Relaxed structures: Fm-3m Pt(111) on P-421m AgYTe2(100)

10 cells of Pt(111) on 2 of AgYTe2(100), with [1-21] along [001]; the film is strained by +2.4% and −3.9% in the plane and +1.1% along its normal. The learned potential PET-MAD placed the film on the substrate, for up to three pairs of terminations. DFT then relaxed up to 6 Å on each side of the interface, with the rest of the substrate held and the rest of the film rigid, and the same atoms of each slab alone.

The interface (Ag14Pt60Te28Y14), relaxed in r2SCAN+rVV10:
116
Lattice="4.6337 0 0 0 14.2488 0 0 0 50.4" pbc="T T F"
Te 3.522 2.335 6.624
Te 3.522 9.46 6.624
Y 1.193 3.375 8.216
Y 1.193 10.5 8.216
Ag 3.801 0.658 8.744
Ag 3.801 7.782 8.744
Te 3.512 5.102 9.559
Te 3.512 12.227 9.559
Te 1.296 1.523 10.517
Te 1.296 8.648 10.517
Ag 4.59 3.663 11.875
Y 3.659 7.074 11.874
Ag 4.59 10.788 11.875
Y 3.659 14.199 11.874
Te 1.324 5.682 13.302
Te 1.324 12.807 13.302
Te 3.31 2.12 13.98
Te 3.31 9.245 13.98
Ag 0 0 15.422
Y 0.937 3.562 15.422
Ag 0 7.124 15.422
Y 0.937 10.687 15.422
Te 3.31 5.004 16.864
Te 3.31 12.129 16.864
Te 1.324 1.442 17.543
Te 1.324 8.566 17.543
Y 3.696 0 18.985
Ag 0 3.562 18.985
Y 3.696 7.124 18.985
Ag 0 10.687 18.985
Te 1.324 5.682 20.427
Te 1.324 12.807 20.427
Te 3.31 2.12 21.105
Te 3.31 9.245 21.105
Ag 0 0 22.547
Y 0.937 3.562 22.547
Ag 0 7.124 22.547
Y 0.937 10.687 22.547
Te 3.31 5.004 23.989
Te 3.31 12.129 23.989
Te 1.324 1.442 24.667
Te 1.324 8.566 24.667
Ag 4.557 3.487 26.034
Ag 4.592 10.627 26.043
Y 3.698 0.004 26.13
Y 3.648 7.131 26.13
Te 1.364 12.701 27.448
Te 1.247 5.593 27.467
Te 3.442 2.147 28.315
Te 3.544 9.264 28.33
Ag 1.437 0.466 29.71
Ag 0.809 7.589 29.741
Y 1.094 3.53 29.884
Y 1.229 10.667 29.891
Te 3.766 12.981 30.306
Te 3.182 5.865 30.396
Pt 2.289 1.66 32.157
Pt 0.021 8.856 32.2
Pt 4.601 0.306 32.276
Pt 4.608 3.025 32.323
Pt 2.33 7.5 32.262
Pt 2.343 10.208 32.324
Pt 2.314 4.373 32.391
Pt 0.113 5.922 32.431
Pt 4.629 11.576 32.39
Pt 2.251 13.065 32.396
Pt 1.598 0.211 34.647
Pt 3.912 1.6 34.634
Pt 3.937 7.34 34.642
Pt 1.625 8.728 34.623
Pt 1.621 3.038 34.654
Pt 3.95 4.47 34.702
Pt 1.631 5.907 34.668
Pt 3.95 10.16 34.668
Pt 1.615 11.599 34.699
Pt 3.928 13.043 34.694
Pt 0.873 1.613 36.93
Pt 3.196 3.026 36.933
Pt 0.874 7.314 36.94
Pt 3.196 8.734 36.929
Pt 0.888 10.15 36.945
Pt 3.186 0.194 36.957
Pt 0.886 4.461 36.963
Pt 3.192 5.894 36.96
Pt 3.203 11.579 36.954
Pt 0.878 13.016 36.957
Pt 0.123 0.184 39.212
Pt 2.44 1.608 39.212
Pt 0.123 3.033 39.212
Pt 2.44 4.458 39.212
Pt 0.123 5.883 39.212
Pt 2.44 7.308 39.212
Pt 0.123 8.733 39.212
Pt 2.44 10.158 39.212
Pt 0.123 11.583 39.212
Pt 2.44 13.008 39.212
Pt 1.688 0.183 41.482
Pt 4.005 1.608 41.482
Pt 1.688 3.033 41.482
Pt 4.005 4.458 41.482
Pt 1.688 5.883 41.482
Pt 4.005 7.308 41.482
Pt 1.688 8.733 41.482
Pt 4.005 10.158 41.482
Pt 1.688 11.582 41.482
Pt 4.005 13.007 41.482
Pt 3.246 0.186 43.791
Pt 0.929 1.611 43.791
Pt 3.246 3.035 43.791
Pt 0.929 4.46 43.791
Pt 3.246 5.885 43.791
Pt 0.929 7.31 43.791
Pt 3.246 8.735 43.791
Pt 0.929 10.16 43.791
Pt 3.246 11.585 43.791
Pt 0.929 13.01 43.791

The strained slab of Fm-3m Pt(111) alone (Pt60), relaxed in r2SCAN+rVV10:
60
Lattice="4.6337 0 0 0 14.2488 0 0 0 25.6" pbc="T T F"
Pt 4.619 0.205 7.121
Pt 2.302 1.63 7.121
Pt 4.619 3.054 7.121
Pt 2.302 4.48 7.121
Pt 4.619 5.904 7.121
Pt 2.302 7.329 7.121
Pt 4.619 8.755 7.121
Pt 2.302 10.179 7.121
Pt 4.619 11.604 7.121
Pt 2.302 13.029 7.121
Pt 1.604 0.195 9.409
Pt 3.921 1.62 9.409
Pt 1.604 3.045 9.409
Pt 3.92 4.47 9.409
Pt 1.604 5.895 9.409
Pt 3.921 7.32 9.409
Pt 1.604 8.745 9.409
Pt 3.921 10.169 9.409
Pt 1.603 11.594 9.409
Pt 3.92 13.019 9.409
Pt 3.214 0.188 11.672
Pt 0.897 1.613 11.672
Pt 3.214 3.038 11.672
Pt 0.897 4.463 11.672
Pt 3.214 5.888 11.672
Pt 0.897 7.312 11.672
Pt 3.214 8.737 11.672
Pt 0.897 10.162 11.672
Pt 3.214 11.587 11.672
Pt 0.897 13.012 11.672
Pt 0.166 0.184 13.933
Pt 2.483 1.609 13.933
Pt 0.166 3.034 13.933
Pt 2.483 4.459 13.933
Pt 0.166 5.884 13.933
Pt 2.483 7.309 13.933
Pt 0.166 8.733 13.933
Pt 2.483 10.158 13.933
Pt 0.166 11.583 13.933
Pt 2.483 13.008 13.933
Pt 1.732 0.184 16.202
Pt 4.048 1.609 16.202
Pt 1.732 3.034 16.202
Pt 4.048 4.458 16.202
Pt 1.732 5.883 16.202
Pt 4.048 7.308 16.202
Pt 1.732 8.733 16.202
Pt 4.048 10.158 16.202
Pt 1.732 11.583 16.202
Pt 4.048 13.008 16.202
Pt 3.29 0.186 18.512
Pt 0.973 1.611 18.512
Pt 3.29 3.036 18.512
Pt 0.973 4.461 18.512
Pt 3.29 5.886 18.512
Pt 0.973 7.311 18.512
Pt 3.29 8.736 18.512
Pt 0.973 10.16 18.512
Pt 3.29 11.585 18.512
Pt 0.973 13.01 18.512
